Relaxed structures: Immm Na2PtO2(011) on P21/m TiS3(10-1)

6 cells of Na2PtO2(011) on 3 of TiS3(10-1), with [100] along [101]; the film is strained by +1.5% and −1.8% in the plane and +0.8% along its normal. The learned potential PET-MAD placed the film on the substrate, for up to three pairs of terminations. DFT then relaxed up to 6 Å on each side of the interface, with the rest of the substrate held and the rest of the film rigid, and the same atoms of each slab alone.

The interface (60 Na, 60 O, 30 Pt, 90 S and 30 Ti atoms), relaxed in r2SCAN+rVV10:
270
Lattice="0 9.5479 0 -10.2085 0 0 0 0 56" pbc="T T F"
S -9.356 6.166 6.931
S -5.953 6.166 6.931
S -2.551 6.166 6.931
S -9.361 2.989 7.112
S -5.958 2.989 7.112
S -2.555 2.989 7.112
S -7.656 8.893 7.251
S -4.253 8.893 7.251
S -0.85 8.893 7.251
Ti -7.657 4.705 7.78
Ti -4.254 4.705 7.78
Ti -0.851 4.705 7.78
Ti -9.359 7.973 8.803
Ti -5.956 7.973 8.803
Ti -2.553 7.973 8.803
S -7.655 0.204 9.1
S -4.253 0.204 9.1
S -0.85 0.204 9.1
S -9.357 3.477 9.108
S -5.954 3.477 9.108
S -2.551 3.477 9.108
S -7.655 6.388 9.6
S -4.252 6.388 9.6
S -0.849 6.388 9.6
S -9.358 8.185 11.468
S -5.955 8.185 11.468
S -2.552 8.185 11.468
S -9.358 4.786 11.845
S -5.955 4.786 11.845
S -2.552 4.786 11.845
S -7.656 1.445 11.855
S -4.254 1.445 11.855
S -0.851 1.445 11.855
Ti -7.656 6.562 12.183
Ti -4.254 6.562 12.183
Ti -0.851 6.562 12.183
Ti -9.358 0.463 13.386
Ti -5.955 0.463 13.386
Ti -2.552 0.463 13.386
S -7.656 2.239 13.723
S -4.254 2.239 13.723
S -0.851 2.239 13.723
S -9.358 5.58 13.713
S -5.955 5.58 13.713
S -2.552 5.58 13.713
S -7.656 8.388 14.1
S -4.254 8.388 14.1
S -0.851 8.388 14.1
S -9.358 0.649 16.033
S -5.955 0.649 16.033
S -2.552 0.649 16.033
S -7.656 3.457 16.42
S -4.254 3.457 16.42
S -0.851 3.457 16.42
S -9.358 6.798 16.41
S -5.955 6.798 16.41
S -2.552 6.798 16.41
Ti -7.656 8.574 16.747
Ti -4.254 8.574 16.747
Ti -0.851 8.574 16.747
Ti -9.358 2.474 17.95
Ti -5.955 2.474 17.95
Ti -2.552 2.474 17.95
S -7.656 4.25 18.288
S -4.254 4.25 18.288
S -0.851 4.25 18.288
S -9.358 7.592 18.277
S -5.955 7.592 18.277
S -2.552 7.592 18.277
S -7.656 0.852 18.664
S -4.254 0.852 18.664
S -0.851 0.852 18.664
S -9.358 2.661 20.597
S -5.955 2.661 20.597
S -2.552 2.661 20.597
S -7.656 5.469 20.984
S -4.254 5.469 20.984
S -0.851 5.469 20.984
S -9.358 8.81 20.974
S -5.955 8.81 20.974
S -2.552 8.81 20.974
Ti -7.656 1.038 21.311
Ti -4.254 1.038 21.311
Ti -0.851 1.038 21.311
Ti -9.358 4.486 22.514
Ti -5.955 4.486 22.514
Ti -2.552 4.486 22.514
S -9.358 0.056 22.842
S -5.955 0.056 22.842
S -2.552 0.056 22.842
S -7.656 6.262 22.852
S -4.254 6.262 22.852
S -0.851 6.262 22.852
S -7.658 2.853 23.233
S -4.252 2.85 23.232
S -0.85 2.854 23.237
S -9.358 4.671 25.099
S -5.956 4.661 25.076
S -2.548 4.663 25.085
S -9.367 1.282 25.609
S -5.957 1.255 25.621
S -2.535 1.271 25.625
S -7.645 7.603 25.622
S -4.266 7.595 25.584
S -0.855 7.602 25.642
Ti -7.663 3.07 25.88
Ti -4.245 3.07 25.875
Ti -0.849 3.059 25.901
Ti -9.325 6.332 26.935
Ti -5.941 6.335 26.883
Ti -2.588 6.335 26.904
S -5.949 2.201 27.426
S -9.329 2.119 27.471
S -2.579 2.132 27.476
S -0.829 8.037 27.648
S -7.683 8.083 27.621
S -4.223 8.089 27.582
S -7.645 4.865 27.817
S -4.255 4.863 27.784
S -0.864 4.858 27.777
Na -0.844 0.081 30.018
Na -5.966 1.56 30.115
Na -0.84 3.227 30.05
Na -5.965 4.744 30.094
Na -0.861 6.345 30.136
Na -5.955 7.951 30.083
O -9.594 7.971 30.836
O -9.597 1.616 30.878
O -4.499 3.171 30.891
O -9.596 4.785 30.943
O -4.505 6.37 30.895
O -4.489 9.542 30.856
Pt -8.456 0.015 31.414
Pt -3.347 1.589 31.424
Pt -3.365 4.771 31.445
Pt -8.454 6.38 31.442
Pt -3.345 7.954 31.42
Pt -8.453 3.198 31.461
O -2.17 9.547 31.949
O -7.292 1.595 31.992
O -2.186 3.184 31.974
O -7.289 4.792 32.012
O -2.195 6.362 31.997
O -7.287 7.977 31.964
Na -0.678 1.598 32.746
Na -0.668 7.965 32.734
Na -5.771 0.006 32.752
Na -5.781 3.194 32.765
Na -0.692 4.769 32.777
Na -5.783 6.374 32.762
Na -2.888 0.008 34.176
Na -7.999 1.603 34.191
Na -2.897 3.19 34.185
Na -8.001 4.785 34.197
Na -2.895 6.374 34.193
Na -7.998 7.967 34.182
O -6.454 0.009 34.929
O -1.35 1.601 34.928
O -6.456 3.192 34.936
O -1.355 4.783 34.94
O -6.456 6.377 34.934
O -1.347 7.967 34.923
Pt -0.196 0.012 35.527
Pt -5.301 1.603 35.527
Pt -0.196 3.194 35.527
Pt -5.301 4.785 35.527
Pt -0.196 6.377 35.527
Pt -5.301 7.968 35.527
O -4.156 0.002 36.139
O -9.261 1.593 36.139
O -4.156 3.185 36.139
O -9.261 4.776 36.139
O -4.156 6.367 36.139
O -9.261 7.959 36.139
Na -7.721 0.006 36.848
Na -2.617 1.598 36.848
Na -7.721 3.189 36.848
Na -2.617 4.78 36.848
Na -7.721 6.372 36.848
Na -2.617 7.963 36.848
Na -4.826 0.012 38.327
Na -9.93 1.604 38.327
Na -4.826 3.195 38.327
Na -9.93 4.786 38.327
Na -4.826 6.378 38.327
Na -9.93 7.969 38.327
O -8.393 0.019 39.033
O -3.289 1.61 39.033
O -8.393 3.202 39.033
O -3.289 4.793 39.033
O -8.393 6.384 39.033
O -3.289 7.976 39.033
Pt -2.143 0.012 39.643
Pt -7.247 1.603 39.643
Pt -2.143 3.194 39.643
Pt -7.247 4.785 39.643
Pt -2.143 6.377 39.643
Pt -7.247 7.968 39.643
O -6.103 0.002 40.255
O -0.999 1.593 40.255
O -6.103 3.185 40.255
O -0.999 4.776 40.255
O -6.103 6.367 40.255
O -0.999 7.959 40.255
Na -9.668 0.006 40.964
Na -4.564 1.598 40.964
Na -9.668 3.189 40.964
Na -4.564 4.78 40.964
Na -9.668 6.372 40.964
Na -4.564 7.963 40.964
Na -6.772 0.012 42.443
Na -1.668 1.604 42.443
Na -6.772 3.195 42.443
Na -1.668 4.786 42.443
Na -6.772 6.378 42.443
Na -1.668 7.969 42.443
O -0.131 0.019 43.149
O -5.235 1.61 43.149
O -0.131 3.202 43.149
O -5.235 4.793 43.149
O -0.131 6.384 43.149
O -5.235 7.976 43.149
Pt -4.089 0.012 43.759
Pt -9.194 1.603 43.759
Pt -4.089 3.194 43.759
Pt -9.194 4.785 43.759
Pt -4.089 6.377 43.759
Pt -9.194 7.968 43.759
O -8.049 0.002 44.371
O -2.945 1.593 44.371
O -8.049 3.185 44.371
O -2.945 4.776 44.371
O -8.049 6.367 44.371
O -2.945 7.959 44.371
Na -1.386 0.002 45.074
Na -6.49 1.593 45.074
Na -1.386 3.185 45.074
Na -6.49 4.776 45.074
Na -1.386 6.367 45.074
Na -6.49 7.959 45.074
Na -8.685 0.004 46.542
Na -3.581 1.595 46.542
Na -8.685 3.187 46.542
Na -3.581 4.778 46.542
Na -8.685 6.369 46.542
Na -3.581 7.961 46.542
O -2.015 0.006 47.267
O -7.119 1.597 47.267
O -2.015 3.189 47.267
O -7.119 4.78 47.267
O -2.015 6.371 47.267
O -7.119 7.963 47.267
Pt -5.971 0.006 47.881
Pt -0.867 1.597 47.881
Pt -5.971 3.189 47.881
Pt -0.867 4.78 47.881
Pt -5.971 6.371 47.881
Pt -0.867 7.963 47.881
O -9.934 0.006 48.507
O -4.83 1.597 48.507
O -9.934 3.188 48.507
O -4.83 4.78 48.507
O -9.934 6.371 48.507
O -4.83 7.962 48.507
Na -3.329 0.006 49.105
Na -8.434 1.597 49.105
Na -3.329 3.188 49.105
Na -8.434 4.78 49.105
Na -3.329 6.371 49.105
Na -8.434 7.962 49.105

The strained slab of Immm Na2PtO2(011) alone (60 Na, 60 O and 30 Pt atoms), relaxed in r2SCAN+rVV10:
150
Lattice="0 9.5479 0 -10.2085 0 0 0 0 32" pbc="T T F"
Na -0.913 0.011 6.537
Na -6.017 1.602 6.537
Na -0.913 3.194 6.537
Na -6.017 4.785 6.537
Na -0.913 6.377 6.537
Na -6.018 7.967 6.537
O -4.526 0.011 7.129
O -9.631 1.603 7.129
O -4.526 3.194 7.129
O -9.63 4.786 7.129
O -4.526 6.376 7.129
O -9.631 7.968 7.129
Pt -8.48 0.012 7.743
Pt -3.375 1.602 7.743
Pt -8.48 3.194 7.743
Pt -3.375 4.785 7.743
Pt -8.48 6.377 7.743
Pt -3.375 7.968 7.743
O -2.227 0.011 8.368
O -7.331 1.603 8.368
O -2.227 3.194 8.368
O -7.331 4.786 8.368
O -2.227 6.376 8.368
O -7.331 7.968 8.368
Na -5.771 0.012 9.1
Na -0.668 1.601 9.1
Na -5.772 3.195 9.1
Na -0.667 4.784 9.1
Na -5.772 6.377 9.1
Na -0.667 7.967 9.1
Na -2.871 0.013 10.558
Na -7.975 1.604 10.558
Na -2.871 3.196 10.558
Na -7.975 4.786 10.558
Na -2.871 6.378 10.558
Na -7.975 7.97 10.558
O -6.426 0.014 11.281
O -1.321 1.606 11.281
O -6.426 3.197 11.281
O -1.321 4.788 11.281
O -6.426 6.38 11.281
O -1.321 7.971 11.281
Pt -0.166 0.016 11.878
Pt -5.27 1.607 11.878
Pt -0.166 3.199 11.878
Pt -5.27 4.79 11.878
Pt -0.166 6.381 11.878
Pt -5.27 7.973 11.878
O -4.126 0.007 12.49
O -9.23 1.598 12.49
O -4.126 3.189 12.49
O -9.23 4.781 12.49
O -4.126 6.372 12.49
O -9.23 7.963 12.49
Na -7.691 0.011 13.199
Na -2.587 1.602 13.199
Na -7.691 3.194 13.199
Na -2.587 4.785 13.199
Na -7.691 6.376 13.199
Na -2.587 7.968 13.199
Na -4.795 0.017 14.678
Na -9.9 1.608 14.678
Na -4.795 3.2 14.678
Na -9.9 4.791 14.678
Na -4.795 6.382 14.678
Na -9.9 7.973 14.678
O -8.362 0.024 15.384
O -3.258 1.615 15.384
O -8.362 3.206 15.384
O -3.258 4.797 15.384
O -8.362 6.389 15.384
O -3.258 7.98 15.384
Pt -2.113 0.016 15.994
Pt -7.217 1.607 15.994
Pt -2.113 3.199 15.994
Pt -7.217 4.79 15.994
Pt -2.113 6.381 15.994
Pt -7.217 7.973 15.994
O -6.072 0.007 16.606
O -0.968 1.598 16.606
O -6.072 3.189 16.606
O -0.968 4.781 16.606
O -6.072 6.372 16.606
O -0.968 7.963 16.606
Na -9.637 0.011 17.315
Na -4.533 1.602 17.315
Na -9.637 3.194 17.315
Na -4.533 4.785 17.315
Na -9.637 6.376 17.315
Na -4.533 7.968 17.315
Na -6.742 0.017 18.794
Na -1.638 1.608 18.794
Na -6.742 3.2 18.794
Na -1.638 4.791 18.794
Na -6.742 6.382 18.794
Na -1.638 7.973 18.794
O -0.1 0.024 19.5
O -5.205 1.615 19.5
O -0.1 3.206 19.5
O -5.205 4.797 19.5
O -0.1 6.389 19.5
O -5.205 7.98 19.5
Pt -4.059 0.016 20.11
Pt -9.163 1.607 20.11
Pt -4.059 3.199 20.11
Pt -9.163 4.79 20.11
Pt -4.059 6.381 20.11
Pt -9.163 7.973 20.11
O -8.019 0.007 20.721
O -2.915 1.598 20.721
O -8.019 3.189 20.721
O -2.915 4.781 20.721
O -8.019 6.372 20.721
O -2.915 7.963 20.721
Na -1.355 0.006 21.425
Na -6.46 1.598 21.425
Na -1.355 3.189 21.425
Na -6.46 4.78 21.425
Na -1.355 6.372 21.425
Na -6.46 7.963 21.425
Na -8.655 0.009 22.893
Na -3.551 1.6 22.893
Na -8.655 3.191 22.893
Na -3.551 4.782 22.893
Na -8.655 6.374 22.893
Na -3.551 7.965 22.893
O -1.985 0.011 23.618
O -7.089 1.602 23.618
O -1.985 3.193 23.618
O -7.089 4.785 23.618
O -1.985 6.376 23.618
O -7.089 7.967 23.618
Pt -5.941 0.011 24.231
Pt -0.837 1.602 24.231
Pt -5.941 3.193 24.231
Pt -0.837 4.784 24.231
Pt -5.941 6.376 24.231
Pt -0.837 7.967 24.231
O -9.904 0.01 24.858
O -4.8 1.602 24.858
O -9.904 3.193 24.858
O -4.8 4.784 24.858
O -9.904 6.376 24.858
O -4.8 7.967 24.858
Na -3.299 0.01 25.456
Na -8.403 1.602 25.456
Na -3.299 3.193 25.456
Na -8.403 4.784 25.456
Na -3.299 6.376 25.456
Na -8.403 7.967 25.456
